Relaxed structures from a DFT study of interstitial O in amorphous In-Ga-Zn oxide (In:Ga:Zn = 1:4:1)

They can include metastable forms and reference structures, such as a clean host or a free molecule. Learned potentials proposed many of the starting structures, and made any amorphous part.

A periodic cell (Ga48In12O103Zn12), relaxed in r2SCAN:
175
Lattice="12.8856 0 0 0 12.8856 0 0 0 12.8856" pbc="T T T"
In 11.918 8.196 0.001
O 9.707 4.337 0.107
In 1.732 3.357 0.158
O 12.199 3.071 0.26
O 7.376 3.361 0.25
Ga 1.964 7.842 0.314
O 4.57 12.178 0.3
Ga 6.329 0.15 0.434
O 3.886 4.082 0.356
Ga 9.034 2.531 0.567
O 5.814 8.421 0.638
O 8.346 0.759 0.756
Ga 1.84 10.816 0.903
O 5.412 1.675 1.006
O 3.636 6.716 0.998
Ga 11.473 11.741 1.025
O 2.873 9.272 1.056
O 12.384 0.45 1.266
O 8.231 8.968 1.33
O 12.855 10.494 1.257
Ga 10.243 5.7 1.384
O 0.568 7.553 1.483
Ga 7.359 7.265 1.58
Zn 6.492 10.025 1.616
O 1.517 4.637 1.829
O 6.866 11.84 1.788
In 3.8 0.663 1.888
Ga 4.418 8.171 1.894
O 10.93 8.54 1.897
O 9.912 11.389 1.912
O 2.136 2.012 1.975
O 2.156 12.221 2.018
O 10.044 2.297 2.13
Ga 11.695 3.079 2.094
Zn 3.516 5.093 2.05
Ga 8.525 12.546 2.219
O 11.52 4.848 2.437
O 8.628 5.992 2.359
Ga 0.854 0.66 2.535
O 10.903 7.228 2.549
O 5.902 6.899 2.714
Zn 0.266 5.986 2.795
O 5.04 9.589 2.867
Zn 9.643 9.729 2.915
In 12.778 9.204 2.993
O 0.028 2.371 3.336
Ga 1.664 3.438 3.301
O 6.23 3.852 3.744
O 3.506 4.023 3.707
O 8.425 0.296 3.922
O 4.25 1.201 3.869
Ga 9.354 6.789 3.892
O 3.041 7 3.916
Zn 9.728 1.79 3.991
O 8.686 8.46 3.979
O 1.59 9.871 4.071
O 11.305 10.2 4.076
O 0.245 7.511 4.233
O 0.829 0.131 4.348
Ga 4.974 2.782 4.489
O 1.126 4.853 4.462
Ga 6.093 6.747 4.502
Ga 7.594 4.058 4.836
In 4.885 10.078 4.803
O 9.289 3.481 4.856
Ga 3.033 5.422 4.941
Ga 2.049 8.226 4.867
Ga 1.759 11.537 4.943
O 3.579 11.697 4.887
O 11.056 0.868 4.988
O 7.773 5.999 5.067
O 10.593 6.165 5.085
Ga 12.769 1.58 5.334
Ga 4.784 0.154 5.406
O 6.219 8.401 5.443
O 6.135 11.639 5.436
Ga 7.853 12.227 5.387
O 6.112 1.484 5.623
O 4.844 5.934 5.66
Ga 12.086 7.24 5.712
Zn 8.083 9.002 5.729
O 8.929 10.73 5.657
Ga 10.815 10.43 5.789
O 1.504 2.561 5.889
O 11.899 3.363 5.88
Ga 10.46 4.47 5.938
O 3.601 8.909 5.967
O 4.25 3.358 6.223
Ga 0.613 4.295 6.272
O 11.263 8.711 6.513
O 7.091 3.918 6.65
O 1.237 8.031 6.62
O 2.338 5.191 6.714
O 1.306 11.212 6.707
In 10.501 0.512 6.923
O 12.498 5.881 6.867
O 8.379 0.306 6.955
O 3.761 0.686 7.009
Ga 2.927 2.338 7.016
Ga 5.39 4.634 7.008
Ga 8.122 6.051 7.006
Zn 7.033 2.03 7.186
In 5.124 7.842 7.168
O 8.653 7.826 7.194
O 11.191 11.479 7.228
O 12.596 0.999 7.274
O 9.55 5.013 7.506
In 2.344 9.658 7.545
O 6.399 6.226 7.74
Ga 1.901 6.665 7.687
Ga 10.307 8.222 7.991
O 4.045 10.898 7.997
Zn 0.09 11.966 8.066
O 10.298 2.13 8.322
O 0.171 3.894 8.283
O 3.482 7.408 8.339
Ga 12.139 2.359 8.476
O 6.299 9.135 8.513
Ga 3.36 12.532 8.459
Ga 12.156 5.495 8.732
Ga 8.08 12.736 8.748
O 5.212 4.235 8.814
O 2.735 2.418 8.953
O 9.53 9.528 9.045
O 6.391 12.155 8.987
O 11.03 6.958 9.078
O 7.413 1.642 9.154
O 0.919 6.351 9.223
Ga 5.43 10.615 9.163
O 1.69 12.663 9.165
Ga 7.886 8.733 9.41
O 2.155 9.438 9.578
Zn 9.569 5.82 9.733
O 8.039 6.974 9.824
O 12.519 10.88 9.805
In 9.236 2.814 9.928
Ga 4.046 3.353 9.89
In 6.324 5.739 9.886
O 9.377 12.366 9.921
Ga 1.574 1.348 10.112
O 12.596 1.579 10.092
O 4.181 0.005 10.169
O 11.033 4.486 10.208
Zn 3.417 8.141 10.186
Ga 5.932 0.817 10.271
In 10.589 10.731 10.445
O 8.155 4.49 10.462
Ga 1.678 5.654 10.694
O 3.271 4.744 10.763
O 5.013 7.182 10.839
Ga 1.03 10.212 10.759
O 4.697 10.195 10.827
O 5.158 2.394 11.019
O 7.571 9.385 11.163
O 6.943 0.069 11.593
O 2.549 6.99 11.648
Ga 3.844 11.684 11.596
O 9.862 1.927 11.739
Zn 5.78 8.788 11.677
Zn 8.971 0.115 11.781
O 0.606 4.712 11.757
O 1.631 1.612 11.912
O 5.925 5.032 11.943
Ga 11.612 4.59 12.013
O 0.714 8.854 11.969
O 10.337 9.216 11.953
O 2.054 11.291 11.962
In 12.05 1.227 12.092
Ga 4.209 5.873 12.146
O 10.963 12.189 12.155
Ga 7.926 4.937 12.305
Ga 8.668 8.604 12.422
O 11.188 6.288 12.718
Ga 5.515 3.181 12.762
O 8.09 6.767 12.755

A periodic cell (Ga48In12O103Zn12), relaxed in HSE06:
175
Lattice="12.8856 0 0 0 12.8856 0 0 0 12.8856" pbc="T T T"
In 11.917 8.178 0.004
In 1.783 3.375 0.131
O 9.692 4.326 0.106
O 12.192 3.036 0.211
O 7.351 3.39 0.272
Ga 1.963 7.859 0.318
O 4.547 12.185 0.306
Ga 6.297 0.149 0.445
O 3.932 4.142 0.361
Ga 8.986 2.544 0.591
O 5.825 8.439 0.634
O 8.315 0.772 0.769
Ga 1.83 10.833 0.895
O 5.391 1.68 0.989
O 3.635 6.749 0.994
Ga 11.462 11.731 1.037
O 2.861 9.293 1.058
O 12.384 0.442 1.217
O 8.236 8.959 1.339
O 12.85 10.504 1.277
Ga 10.235 5.688 1.369
O 0.567 7.561 1.478
Ga 7.37 7.261 1.593
Zn 6.505 10.02 1.639
O 1.529 4.635 1.803
O 6.866 11.838 1.777
In 3.774 0.688 1.861
Ga 4.426 8.199 1.867
O 10.949 8.515 1.909
O 9.908 11.402 1.936
O 2.122 2.019 1.96
O 2.138 12.244 1.999
O 10.052 2.285 2.115
Ga 11.7 3.072 2.056
Zn 3.524 5.118 2.052
Ga 8.511 12.552 2.22
O 11.531 4.838 2.39
O 8.636 5.986 2.363
Ga 0.836 0.671 2.523
O 10.891 7.224 2.527
O 5.913 6.909 2.716
Zn 0.266 5.985 2.785
O 5.045 9.58 2.88
Zn 9.662 9.72 2.921
In 12.783 9.209 3.002
O 0.021 2.365 3.302
Ga 1.657 3.443 3.271
O 6.23 3.835 3.741
O 3.496 4.023 3.698
O 4.256 1.196 3.842
O 8.439 0.283 3.928
Ga 9.36 6.781 3.889
O 3.021 6.988 3.942
Zn 9.741 1.783 3.991
O 8.698 8.449 3.981
O 1.576 9.872 4.093
O 11.311 10.192 4.086
O 0.234 7.516 4.234
O 0.821 0.135 4.344
O 1.121 4.833 4.448
Ga 4.966 2.776 4.476
Ga 6.088 6.748 4.504
Ga 7.581 4.056 4.839
In 4.881 10.08 4.805
O 9.271 3.471 4.851
Ga 3.024 5.406 4.941
Ga 2.045 8.226 4.876
Ga 1.758 11.545 4.95
O 3.578 11.692 4.876
O 11.062 0.885 5.027
O 7.764 5.991 5.066
O 10.593 6.152 5.078
Ga 4.781 0.152 5.382
Ga 12.773 1.585 5.355
O 6.211 8.398 5.447
O 6.138 11.639 5.413
Ga 7.86 12.217 5.391
O 6.101 1.475 5.613
O 4.843 5.929 5.657
Ga 12.079 7.228 5.708
Zn 8.081 8.986 5.725
O 8.927 10.718 5.664
Ga 10.81 10.42 5.795
O 1.491 2.552 5.909
O 11.897 3.368 5.852
Ga 10.451 4.455 5.92
O 3.61 8.917 5.969
O 4.248 3.357 6.205
Ga 0.604 4.284 6.266
O 11.256 8.696 6.513
O 7.075 3.909 6.648
O 1.248 8.034 6.624
O 2.323 5.186 6.703
O 1.331 11.22 6.722
O 12.513 5.879 6.866
O 8.4 0.298 6.959
In 10.521 0.516 6.951
O 3.752 0.679 6.986
Ga 2.936 2.339 7.011
Ga 5.381 4.632 7.006
Ga 8.116 6.04 7
Zn 7.026 2.018 7.169
In 5.126 7.841 7.168
O 8.654 7.808 7.188
O 11.201 11.483 7.214
O 12.593 1.001 7.334
O 9.536 4.987 7.482
In 2.354 9.653 7.543
O 6.396 6.228 7.732
Ga 1.896 6.658 7.681
Ga 10.299 8.2 7.986
O 4.038 10.897 8.01
Zn 0.104 11.962 8.078
O 0.135 3.872 8.281
O 3.476 7.417 8.322
O 10.343 2.055 8.436
Ga 3.355 12.537 8.442
O 6.294 9.137 8.523
Ga 12.178 2.318 8.59
Ga 12.157 5.479 8.728
Ga 8.083 12.728 8.745
O 5.188 4.26 8.813
O 2.766 2.436 8.919
O 6.398 12.154 8.986
O 7.42 1.631 9.146
O 11.025 6.933 9.06
O 9.531 9.495 9.054
O 0.925 6.322 9.219
Ga 5.427 10.624 9.166
O 1.703 12.692 9.182
Ga 7.878 8.722 9.417
O 2.13 9.437 9.569
Zn 9.571 5.819 9.75
O 8.025 6.962 9.815
O 12.501 10.902 9.838
In 9.188 2.819 9.917
Ga 4.038 3.358 9.91
In 6.304 5.748 9.876
O 9.347 12.315 9.937
O 4.194 0.007 10.149
Ga 1.682 1.358 10.166
O 11.039 4.481 10.216
Zn 3.399 8.135 10.174
Ga 5.93 0.821 10.267
O 12.703 1.624 10.25
In 10.574 10.7 10.45
O 8.158 4.492 10.461
Ga 1.686 5.661 10.704
O 3.288 4.777 10.763
O 5.004 7.198 10.836
Ga 1.024 10.216 10.76
O 4.695 10.219 10.829
O 5.216 2.425 10.991
O 7.578 9.369 11.168
O 6.904 0.053 11.603
Ga 3.839 11.711 11.59
O 9.774 1.914 11.731
O 2.538 7.008 11.652
Zn 5.772 8.804 11.671
Zn 8.896 0.081 11.783
O 2.183 1.789 11.82
O 0.619 4.727 11.775
O 5.943 5.058 11.912
Ga 11.633 4.59 12.004
O 0.697 8.874 11.986
O 10.337 9.194 11.958
O 2.05 11.302 11.954
In 11.819 1.217 12.094
Ga 4.222 5.888 12.145
O 10.887 12.162 12.178
Ga 7.912 4.943 12.299
Ga 8.665 8.596 12.432
O 11.183 6.279 12.709
Ga 5.507 3.187 12.751
O 8.103 6.764 12.771

A periodic cell (Ga48In12O103Zn12, charge -1, net moment 1 μB), relaxed in r2SCAN:
175
Lattice="12.8856 0 0 0 12.8856 0 0 0 12.8856" pbc="T T T"
O 9.761 4.406 0.114
In 11.923 8.334 0.071
In 1.705 3.409 0.17
O 4.564 12.201 0.232
O 12.209 3.102 0.308
O 7.368 3.365 0.33
Ga 1.974 7.884 0.271
Ga 6.343 0.204 0.419
O 3.821 4.078 0.446
Ga 9.062 2.575 0.59
O 5.819 8.444 0.642
O 8.344 0.817 0.747
Ga 1.814 10.803 0.879
O 5.373 1.685 1.014
O 3.603 6.715 0.998
O 2.894 9.301 1.008
Ga 11.533 11.739 0.977
O 12.828 10.406 1.23
O 12.315 0.467 1.337
Ga 10.265 6.099 1.277
O 8.197 9.077 1.327
Ga 7.356 7.311 1.424
O 0.615 7.553 1.459
Zn 6.359 10.079 1.64
O 9.923 11.262 1.709
O 6.87 11.851 1.716
In 3.719 0.669 1.809
O 1.505 4.631 1.901
O 10.881 8.034 1.865
Ga 4.442 8.117 1.898
O 2.057 2.016 1.975
O 2.081 12.226 1.984
Ga 11.652 3.288 2.121
Zn 3.471 5.126 2.121
Ga 8.58 12.471 2.095
O 10.039 2.437 2.181
O 11.542 5.127 2.237
O 8.726 6.192 2.295
Ga 0.785 0.688 2.562
O 5.924 6.904 2.68
Zn 9.713 9.461 2.724
Zn 0.363 5.997 2.797
In 12.683 9.083 2.946
O 4.966 9.563 2.881
O 12.828 2.441 3.349
Ga 1.626 3.414 3.356
O 8.491 0.199 3.814
O 4.093 1.199 3.807
O 6.186 3.884 3.836
O 3.468 3.997 3.756
O 2.993 6.906 3.946
O 11.232 10.19 3.917
Zn 9.717 1.756 3.986
Ga 9.141 6.635 4.044
O 8.78 8.392 4.029
O 1.471 9.818 4.074
O 0.173 7.441 4.206
O 0.769 0.122 4.36
Ga 4.923 2.743 4.454
O 1.099 4.824 4.528
Ga 6.085 6.637 4.477
In 4.882 9.989 4.848
O 3.539 11.606 4.794
O 9.25 3.442 4.89
Ga 2.003 8.183 4.852
Ga 1.715 11.497 4.911
Ga 7.546 4.011 4.979
Ga 3.006 5.359 5.032
O 7.713 5.909 5.021
O 10.585 6.084 5.022
O 10.968 0.861 5.099
Ga 4.71 0.088 5.263
O 6.11 11.6 5.331
Ga 7.839 12.187 5.286
O 6.053 1.386 5.396
Ga 12.684 1.559 5.384
O 6.189 8.307 5.451
Ga 10.744 10.435 5.639
O 8.878 10.688 5.607
O 4.852 5.867 5.737
Ga 12.007 7.203 5.689
Zn 8.04 8.948 5.698
O 1.451 2.522 5.925
O 11.862 3.358 5.903
O 3.566 8.809 5.928
Ga 10.391 4.429 5.974
O 4.261 3.302 6.254
Ga 0.564 4.278 6.334
O 11.234 8.732 6.418
O 1.169 8.025 6.588
O 7.078 3.664 6.748
O 1.415 11.23 6.729
O 2.289 5.155 6.784
O 8.291 0.236 6.895
O 3.742 0.62 6.938
O 12.478 5.932 6.909
Ga 2.916 2.282 6.995
In 10.401 0.467 7.065
Zn 6.835 1.786 7.062
Ga 5.48 4.53 7.076
O 11.204 11.44 7.088
In 5.069 7.614 7.154
O 12.546 0.951 7.307
O 8.68 8.017 7.3
In 2.364 9.57 7.521
O 9.74 5.034 7.629
Ga 1.721 6.634 7.703
O 6.543 6.085 7.802
Ga 8.413 6.273 7.871
O 4.115 10.834 7.903
Ga 10.406 8.463 8.021
Zn 0.079 11.909 8.006
O 10.275 2.24 8.301
O 0.086 3.94 8.287
O 3.336 7.4 8.31
Ga 12.133 2.362 8.444
Ga 3.323 12.428 8.359
Ga 11.915 5.529 8.742
O 6.011 8.691 8.696
Ga 7.916 12.513 8.681
O 6.755 1.101 8.871
O 2.705 2.372 8.93
O 5.078 4.328 8.876
O 7.081 10.946 8.888
O 10.999 7.144 9.139
O 9.572 9.675 9.096
Ga 5.366 10.39 9.154
O 1.714 12.632 9.179
O 0.759 6.358 9.257
Ga 7.824 8.972 9.252
O 2.183 9.503 9.563
O 9.453 12.657 9.646
O 8.22 7.017 9.68
O 12.486 10.824 9.681
In 9.539 3.225 9.933
Ga 3.895 3.429 9.888
In 6.363 5.731 9.96
O 4.325 12.613 10.034
Ga 1.534 1.329 10.09
O 12.575 1.597 10.071
Zn 3.421 8.134 10.154
Ga 5.693 0.957 10.347
O 11.123 4.562 10.275
In 10.56 10.973 10.423
O 7.982 4.392 10.507
Ga 1.531 5.733 10.737
Ga 0.989 10.236 10.706
Zn 9.897 7.141 10.808
O 4.645 10.027 10.849
O 3.045 4.68 10.874
O 4.964 7.063 10.851
O 4.9 2.427 11.092
O 7.517 9.26 11.115
O 6.843 0.225 11.53
Zn 8.828 0.325 11.556
O 2.54 7.027 11.617
Zn 5.811 8.606 11.649
Ga 3.85 11.551 11.574
O 9.885 1.995 11.724
O 10.343 9.018 11.729
O 1.574 1.66 11.896
O 0.699 8.871 11.925
O 2.033 11.296 11.935
O 0.548 4.915 11.98
O 5.816 4.956 11.98
In 12.096 1.279 12.114
Ga 11.574 4.635 12.097
O 8.925 11.275 12.053
O 11.369 12.166 12.057
Ga 4.124 5.814 12.157
Ga 7.92 4.892 12.337
O 11.033 6.469 12.411
Ga 8.708 9.452 12.489
O 8.009 6.684 12.677
Ga 5.473 3.22 12.818

A periodic cell (Ga48In12O103Zn12, charge -1, net moment 1 μB), relaxed in HSE06:
175
Lattice="12.8856 0 0 0 12.8856 0 0 0 12.8856" pbc="T T T"
O 9.763 4.415 0.111
In 11.925 8.326 0.077
In 1.707 3.403 0.17
O 4.564 12.207 0.231
O 12.204 3.096 0.295
O 7.371 3.371 0.326
Ga 1.976 7.888 0.274
Ga 6.343 0.203 0.421
O 3.822 4.079 0.427
Ga 9.062 2.582 0.589
O 5.827 8.455 0.642
O 8.354 0.82 0.749
Ga 1.815 10.806 0.876
O 5.367 1.684 0.996
O 3.614 6.718 0.994
O 2.891 9.302 1.011
Ga 11.529 11.746 0.984
O 12.832 10.418 1.239
O 12.336 0.464 1.321
Ga 10.269 6.087 1.27
O 8.199 9.066 1.328
Ga 7.359 7.307 1.433
O 0.621 7.561 1.463
Zn 6.376 10.078 1.661
O 9.932 11.284 1.739
O 6.876 11.856 1.712
In 3.726 0.675 1.808
O 1.512 4.628 1.887
O 10.893 8.038 1.858
Ga 4.451 8.126 1.879
O 2.069 2.016 1.971
O 2.093 12.235 1.967
Ga 11.659 3.285 2.107
Zn 3.479 5.114 2.106
Ga 8.579 12.478 2.1
O 10.045 2.445 2.172
O 11.551 5.122 2.222
O 8.74 6.199 2.293
Ga 0.797 0.69 2.554
O 5.929 6.91 2.681
Zn 9.727 9.458 2.726
Zn 0.365 5.999 2.798
In 12.692 9.086 2.947
O 4.974 9.551 2.889
O 12.84 2.444 3.33
Ga 1.629 3.42 3.34
O 8.482 0.203 3.821
O 4.113 1.187 3.799
O 6.19 3.846 3.826
O 3.466 3.997 3.754
O 11.245 10.166 3.934
Zn 9.702 1.769 3.978
Ga 9.135 6.638 4.041
O 2.984 6.91 3.975
O 8.777 8.39 4.029
O 1.471 9.817 4.078
O 0.168 7.452 4.214
O 0.774 0.126 4.352
Ga 4.924 2.732 4.463
O 1.099 4.816 4.516
Ga 6.079 6.658 4.479
In 4.871 9.993 4.843
O 3.531 11.605 4.811
O 9.237 3.45 4.89
Ga 1.999 8.189 4.867
Ga 1.707 11.497 4.914
Ga 7.535 4.018 4.972
Ga 2.999 5.354 5.027
O 7.7 5.909 4.998
O 10.577 6.09 5.015
O 10.972 0.884 5.085
Ga 4.703 0.084 5.269
O 6.104 11.595 5.321
Ga 7.832 12.184 5.29
O 6.036 1.377 5.421
Ga 12.686 1.57 5.377
O 6.179 8.314 5.454
Ga 10.74 10.429 5.644
O 8.877 10.689 5.596
O 4.858 5.869 5.735
Ga 11.994 7.205 5.685
Zn 8.038 8.947 5.698
O 1.44 2.524 5.941
O 11.856 3.37 5.883
O 3.572 8.827 5.941
Ga 10.384 4.437 5.962
O 4.252 3.306 6.253
Ga 0.555 4.282 6.324
O 11.231 8.73 6.429
O 1.186 8.033 6.6
O 7.062 3.665 6.733
O 1.39 11.214 6.722
O 2.275 5.159 6.769
O 8.301 0.224 6.903
O 3.727 0.624 6.944
O 12.477 5.938 6.9
In 10.402 0.483 7.03
Ga 2.91 2.287 6.997
Zn 6.845 1.788 7.071
Ga 5.474 4.534 7.071
O 11.188 11.458 7.077
In 5.071 7.614 7.15
O 12.526 0.959 7.304
O 8.68 8.014 7.303
In 2.365 9.585 7.519
O 9.726 5.039 7.608
Ga 1.733 6.636 7.7
O 6.54 6.086 7.806
Ga 8.407 6.273 7.872
O 4.102 10.847 7.932
Ga 10.399 8.452 8.024
Zn 0.071 11.912 8.003
O 10.263 2.217 8.331
O 0.058 3.934 8.269
O 3.352 7.38 8.302
Ga 3.336 12.449 8.381
Ga 12.118 2.356 8.45
Ga 11.93 5.527 8.734
O 6.015 8.691 8.681
Ga 7.924 12.503 8.688
O 6.76 1.083 8.874
O 2.708 2.384 8.935
O 5.088 4.327 8.871
O 7.083 10.941 8.882
O 11.012 7.136 9.127
O 9.579 9.656 9.116
Ga 5.374 10.381 9.146
O 1.717 12.652 9.174
O 0.776 6.333 9.25
Ga 7.824 8.961 9.261
O 2.164 9.474 9.549
O 8.224 7.008 9.675
O 12.489 10.838 9.705
O 9.434 12.622 9.69
In 9.547 3.234 9.948
Ga 3.906 3.436 9.886
In 6.363 5.725 9.956
Ga 1.535 1.342 10.09
O 12.581 1.61 10.078
Zn 3.42 8.114 10.14
O 4.322 12.636 10.052
O 11.124 4.567 10.274
Ga 5.707 0.958 10.354
In 10.565 10.965 10.43
O 7.99 4.397 10.507
Ga 1.54 5.728 10.741
Ga 0.996 10.222 10.704
O 4.969 7.054 10.85
Zn 9.922 7.133 10.791
O 4.646 10.036 10.837
O 3.064 4.696 10.859
O 4.92 2.437 11.079
O 7.513 9.248 11.111
O 6.849 0.23 11.539
Zn 8.839 0.329 11.572
O 2.535 7.027 11.623
Zn 5.802 8.609 11.647
Ga 3.858 11.554 11.575
O 9.885 2.012 11.724
O 10.348 9.016 11.739
O 1.572 1.673 11.891
O 0.692 8.874 11.938
O 2.045 11.278 11.93
O 0.557 4.891 11.966
O 5.822 4.957 11.975
In 12.093 1.275 12.111
Ga 11.582 4.631 12.093
O 8.886 11.245 12.09
O 11.321 12.183 12.07
Ga 4.13 5.813 12.151
Ga 7.919 4.895 12.335
O 11.047 6.465 12.413
Ga 8.696 9.392 12.481
O 8.01 6.68 12.691
Ga 5.477 3.221 12.808

A periodic cell (Ga48In12O103Zn12, charge -2), relaxed in r2SCAN:
175
Lattice="12.8856 0 0 0 12.8856 0 0 0 12.8856" pbc="T T T"
O 9.759 4.364 0.11
In 11.896 8.34 0.062
In 1.698 3.407 0.18
O 4.549 12.197 0.244
O 12.211 3.094 0.317
O 7.352 3.348 0.348
Ga 1.961 7.892 0.27
Ga 6.318 0.206 0.445
O 3.805 4.071 0.443
Ga 9.057 2.568 0.62
O 5.816 8.429 0.637
O 8.316 0.83 0.796
Ga 1.799 10.799 0.883
Ga 11.538 11.737 0.932
O 5.343 1.686 1.031
O 3.603 6.707 0.996
O 2.885 9.298 1.018
O 8.213 9.122 1.242
O 12.827 10.397 1.248
Ga 10.284 6.101 1.286
O 12.271 0.475 1.389
Ga 7.382 7.343 1.365
O 0.606 7.544 1.456
Zn 6.377 10.061 1.632
O 9.961 11.287 1.746
O 6.881 11.836 1.708
In 3.687 0.665 1.816
O 1.498 4.627 1.909
O 10.888 8.017 1.879
Ga 4.454 8.098 1.902
O 2.031 2.011 1.99
O 2.054 12.223 1.996
Ga 11.644 3.271 2.132
Zn 3.462 5.121 2.118
Ga 8.594 12.456 2.106
O 10.029 2.43 2.213
O 11.539 5.111 2.25
O 8.727 6.208 2.268
Ga 0.753 0.683 2.594
O 5.942 6.911 2.665
Zn 9.706 9.465 2.68
Zn 0.357 5.997 2.795
In 12.682 9.076 2.945
O 4.972 9.56 2.872
O 12.814 2.439 3.37
Ga 1.611 3.41 3.368
O 8.485 0.193 3.82
O 4.077 1.202 3.809
O 6.178 3.879 3.822
O 3.461 3.999 3.754
O 2.992 6.916 3.946
O 11.218 10.142 3.923
Zn 9.729 1.73 4.028
Ga 9.132 6.653 4.021
O 8.739 8.406 3.986
O 1.46 9.826 4.095
O 0.181 7.438 4.211
O 0.751 0.118 4.394
Ga 4.912 2.748 4.454
O 1.102 4.828 4.534
Ga 6.086 6.651 4.462
In 4.89 9.993 4.838
O 3.544 11.61 4.777
O 9.245 3.449 4.872
Ga 2.003 8.192 4.86
Ga 1.722 11.502 4.927
Ga 7.541 4.016 4.959
Ga 3.007 5.367 5.031
O 7.711 5.913 4.999
O 10.577 6.089 4.995
O 10.929 0.862 5.207
Ga 4.709 0.092 5.261
O 6.113 11.606 5.319
Ga 7.853 12.178 5.293
O 6.027 1.407 5.403
Ga 12.652 1.545 5.444
O 6.191 8.311 5.446
Ga 10.754 10.423 5.638
O 8.886 10.681 5.637
O 4.853 5.873 5.723
Ga 11.987 7.201 5.676
Zn 8.05 8.941 5.69
O 1.441 2.523 5.939
O 11.865 3.374 5.899
O 3.574 8.818 5.923
Ga 10.383 4.428 5.959
O 4.244 3.318 6.253
Ga 0.565 4.288 6.338
O 11.226 8.716 6.425
O 1.173 8.051 6.593
O 7.077 3.671 6.73
O 2.289 5.175 6.784
O 1.486 11.263 6.76
O 8.259 0.253 6.872
O 3.739 0.619 6.943
O 12.486 5.955 6.908
Ga 2.912 2.281 6.997
O 11.275 11.424 7.048
Zn 6.857 1.79 7.055
Ga 5.479 4.534 7.07
In 10.388 0.416 7.213
In 5.069 7.62 7.152
O 8.685 8.003 7.279
O 12.556 0.959 7.357
In 2.384 9.562 7.54
O 9.758 5.064 7.601
Ga 1.696 6.646 7.702
O 6.53 6.083 7.789
Ga 8.408 6.269 7.855
O 4.131 10.832 7.91
Ga 10.401 8.453 8.035
Zn 0.099 11.895 8.006
O 10.283 2.319 8.284
O 0.092 3.969 8.283
O 3.323 7.42 8.305
Ga 3.307 12.413 8.351
Ga 12.134 2.396 8.458
Ga 11.885 5.535 8.742
O 6.022 8.715 8.669
Ga 7.925 12.523 8.672
O 6.772 1.118 8.884
O 2.705 2.378 8.929
O 5.093 4.313 8.873
O 7.083 10.979 8.954
O 9.566 9.673 9.09
O 10.974 7.134 9.164
Ga 5.374 10.4 9.175
O 1.716 12.635 9.205
O 0.745 6.375 9.262
Ga 7.825 8.973 9.272
O 9.606 12.69 9.35
O 2.188 9.524 9.583
O 12.485 10.773 9.628
O 8.207 6.977 9.656
Ga 3.899 3.432 9.887
In 9.542 3.174 9.977
In 6.378 5.716 9.962
O 4.333 12.597 10.032
Ga 1.539 1.342 10.094
O 12.592 1.657 10.09
Zn 3.412 8.14 10.162
Ga 5.692 0.954 10.346
O 11.123 4.531 10.278
In 10.575 11.034 10.4
O 7.971 4.341 10.517
Ga 1.521 5.734 10.733
Ga 0.968 10.251 10.714
O 4.948 7.039 10.83
Zn 9.834 7.182 10.848
O 3.041 4.686 10.858
O 4.646 10.014 10.863
O 4.881 2.416 11.094
O 7.504 9.16 11.106
O 6.827 0.261 11.56
O 2.529 7.026 11.622
Zn 5.812 8.565 11.643
Ga 3.848 11.542 11.578
Zn 8.804 0.289 11.682
O 9.878 1.928 11.743
O 10.322 8.972 11.727
O 1.603 1.658 11.905
O 0.688 8.876 11.931
O 2.035 11.29 11.943
O 9.083 11.337 11.864
O 0.55 4.899 11.974
O 5.8 4.936 11.973
O 11.667 12.128 12.009
In 12.151 1.263 12.135
Ga 11.573 4.623 12.095
Ga 4.115 5.807 12.148
Ga 7.919 4.856 12.341
O 11.04 6.441 12.432
Ga 8.704 9.652 12.398
O 8.004 6.641 12.643
Ga 5.459 3.209 12.818
